Relaxed point defects in AgHg2GaS4 (I-42m)

Each is one defect in a periodic cell, named by the atoms that it adds and removes. Nearby atoms may have rearranged, and its site needn't be the most stable one. Unless it was free, the lattice is the bulk crystal's, which may come from another functional.

One interstitial F atom (Ag6FGa6Hg12S24, charge +1), loosely relaxed in HSE06:
49
Lattice="2.9203 -8.7608 -5.5644 2.9203 8.7608 -5.5644 8.7608 -2.9203 5.5644" pbc="T T T"
Hg 5.633 -2.958 -8.275
Hg 8.836 -0.893 -8.218
S 7.212 -4.431 -6.916
S 4.605 4.307 -6.935
S 4.401 -1.289 -6.832
S 10.566 -1.645 -6.738
F 6.554 1.178 -6.387
Ga 5.781 -5.598 -5.63
Ga 5.859 5.674 -5.608
Ag 8.641 -2.87 -5.531
Ga 11.643 -0.012 -5.539
Ag 2.934 2.985 -5.537
Ag 2.906 8.685 -5.525
Ga 5.615 -0.018 -5.39
S 4.522 -4.147 -4.429
S 7.253 4.292 -4.416
S 10.374 -4.386 -4.266
S 7.143 -1.263 -4.256
S 13.057 -1.327 -4.289
S 10.239 1.255 -4.277
S 4.432 6.954 -4.349
S 6.994 -6.81 -4.07
S 4.315 1.323 -4.128
Hg 3.069 -5.699 -3.161
Hg 5.844 2.888 -2.852
Hg 8.926 5.496 -2.933
Hg 11.689 2.687 -2.771
Hg 5.858 -2.808 -2.678
Hg 11.653 -2.732 -2.709
S 5.509 -7.138 -2.649
Hg 8.932 -5.572 -2.647
Hg 2.765 -0.024 -2.6
Hg 8.597 0.058 -2.635
S 10.02 -7.398 -1.252
S 7.416 -4.149 -1.221
S 4.214 -1.562 -1.166
S 10.053 -1.484 -1.206
S 10.164 4.115 -1.24
S 7.256 1.6 -1.127
S 1.516 1.659 -1.141
Ag 5.931 -6.057 -0.28
Ag 11.424 -5.654 -0.042
Ga 8.73 -2.826 0.084
Ga 8.712 2.918 0.066
Ag 5.629 0.09 0.19
S 7.317 -1.54 1.334
S 10.013 1.527 1.32
S 9.964 -4.21 1.418
Hg 8.684 -0.039 2.874

One interstitial F atom (Ag6FGa6Hg12S24, charge -1), loosely relaxed in HSE06:
49
Lattice="2.9203 -8.7608 -5.5644 2.9203 8.7608 -5.5644 8.7608 -2.9203 5.5644" pbc="T T T"
Hg 5.834 -2.937 -8.345
Hg 8.74 -0.031 -8.294
Hg 5.802 3.045 -8.216
S 7.185 -4.492 -6.83
S 4.516 -1.334 -6.816
S 10.375 -1.337 -6.755
S 7.193 1.374 -6.829
S 4.622 4.628 -6.689
Ga 5.837 -5.839 -5.557
Ag 8.785 -2.94 -5.556
Ga 5.86 0.032 -5.558
Ga 11.694 0.01 -5.508
S 7.158 -7.165 -4.281
S 4.476 -4.51 -4.304
S 7.222 -1.301 -4.293
S 4.494 1.375 -4.314
S 7.227 4.369 -4.27
S 4.381 7.227 -4.256
S 10.365 -4.495 -4.239
S 13.063 -1.281 -4.205
S 10.403 1.386 -4.215
Hg 5.877 -2.952 -2.867
Hg 2.871 0.034 -2.882
Hg 8.741 -5.878 -2.801
Hg 11.717 -2.904 -2.76
Hg 8.776 0.044 -2.775
Hg 5.833 2.908 -2.766
Hg 8.758 5.791 -2.769
Hg 11.791 2.889 -2.64
S 4.258 -1.572 -1.506
S 10.102 -7.425 -1.271
S 7.442 -4.24 -1.316
S 10.129 -1.554 -1.275
S 1.589 1.583 -1.3
S 7.437 1.596 -1.251
S 10.126 4.266 -1.239
Ag 5.784 -0.005 -0.15
Ag 11.708 0.099 -0.057
Ag 11.646 -11.603 0.013
Ag 5.932 -5.87 -0.016
Ag 11.668 -5.835 -0.011
Ga 8.77 -2.901 -0.007
Ga 8.781 2.935 0.034
Ga 3.196 -2.646 0.25
S 10.067 -4.282 1.259
S 7.424 -1.593 1.259
F 4.343 -1.502 1.333
S 10.082 1.564 1.315
Hg 8.714 -0.051 2.773
